Relaxed structures: F-43m ZnTe(110) on P-4m2 InGaAs2(100) [zincblende (110)]

1 cell of ZnTe(110) on 1 of InGaAs2(100), with [1-10] along [010]; the film is strained by −2.6% and −4.0% in the plane and +2.4% along its normal. The learned potential PET-MAD placed the film on the substrate, for up to three pairs of terminations. DFT then relaxed up to 6 Å on each side of the interface, with the rest of the substrate held and the rest of the film rigid, and the same atoms of each slab alone.

The interface (12 As, 6 Ga, 6 In, 9 Te and 9 Zn atoms), relaxed in r2SCAN+rVV10:
42
Lattice="4.1287 0 0 0 5.929 0 0 0 56" pbc="T T F"
As 2.058 4.101 6.593
In 4.123 5.509 7.231
As 0 1.605 8.84
Ga 2.066 2.978 8.793
As 2.065 4.307 10.909
In 0.001 5.923 10.932
As 0 1.602 12.981
Ga 2.064 2.965 12.981
In 0 0 15.045
As 2.064 4.327 15.045
As 0 1.602 17.11
Ga 2.064 2.965 17.11
In 0 0 19.174
As 2.064 4.327 19.174
As 0 1.602 21.238
Ga 2.064 2.965 21.238
In 0 0 23.303
As 2.064 4.327 23.303
Ga 2.063 2.952 25.348
As 4.128 1.586 25.386
As 2.062 4.335 27.39
In 4.127 0.006 27.48
Ga 2.062 2.899 29.372
As 4.127 1.573 29.576
Zn 4.126 0.146 31.509
Te 2.062 4.469 31.55
Te 0 1.472 33.776
Zn 2.064 3.03 33.757
Zn 0.001 0.066 35.977
Te 2.065 4.44 35.965
Te 0.002 1.478 38.173
Zn 2.066 3.031 38.172
Zn 0.002 0.067 40.376
Te 2.066 4.442 40.377
Te 0.002 1.478 42.581
Zn 2.066 3.031 42.58
Zn 0 0.049 44.744
Te 2.064 4.415 44.811
Te 4.125 1.484 46.931
Zn 2.062 3.061 47.093
Zn 4.116 5.508 48.642
Te 2.053 4.253 49.423

The strained slab of F-43m ZnTe(110) alone (9 Te and 9 Zn atoms), relaxed in r2SCAN+rVV10:
18
Lattice="4.1287 0 0 0 5.929 0 0 0 32" pbc="T T F"
Te 2.068 4.25 6.952
Zn 0.002 5.508 7.738
Zn 2.067 3.059 9.285
Te 0.004 1.482 9.448
Zn 0.004 0.048 11.636
Te 2.068 4.413 11.569
Te 0.004 1.478 13.798
Zn 2.068 3.031 13.797
Zn 0.004 0.067 16.001
Te 2.068 4.442 16.002
Te 0.004 1.478 18.206
Zn 2.068 3.031 18.205
Zn 0.002 0.049 20.369
Te 2.066 4.415 20.436
Te 4.127 1.484 22.557
Zn 2.064 3.061 22.719
Zn 4.118 5.508 24.267
Te 2.055 4.252 25.049

The interface (12 As, 6 Ga, 6 In, 9 Te and 9 Zn atoms), relaxed in r2SCAN+rVV10:
42
Lattice="4.1287 0 0 0 5.929 0 0 0 57.6" pbc="T T F"
As 4.125 1.472 7.283
Ga 2.061 2.571 8.051
In 0.001 0.029 9.518
As 2.063 4.346 9.712
As 0.002 1.565 11.688
Ga 2.066 2.944 11.754
In 0 0 13.789
As 2.064 4.327 13.789
As 0 1.602 15.854
Ga 2.064 2.965 15.854
In 0 0 17.918
As 2.064 4.327 17.918
As 0 1.602 19.982
Ga 2.064 2.965 19.982
In 0 0 22.047
As 2.064 4.327 22.047
As 0 1.602 24.111
Ga 2.064 2.965 24.111
In 0.002 0.001 26.177
As 2.066 4.33 26.165
As 0.003 1.612 28.241
Ga 2.068 2.97 28.226
In 0.005 5.848 30.219
As 2.07 4.294 30.285
Zn 2.07 3.045 32.351
Te 0.006 1.469 32.574
Te 2.074 4.377 34.648
Zn 0.01 5.924 34.739
Te 0.012 1.431 36.905
Zn 2.076 2.988 36.868
Zn 0.014 0.007 39.088
Te 2.078 4.383 39.089
Te 0.013 1.419 41.293
Zn 2.078 2.972 41.292
Zn 0.014 0.007 43.496
Te 2.078 4.383 43.497
Te 0.011 1.391 45.727
Zn 2.076 2.954 45.66
Te 2.072 4.389 47.847
Zn 0.009 0.037 48.01
Zn 2.063 2.484 49.558
Te 0.001 1.228 50.339
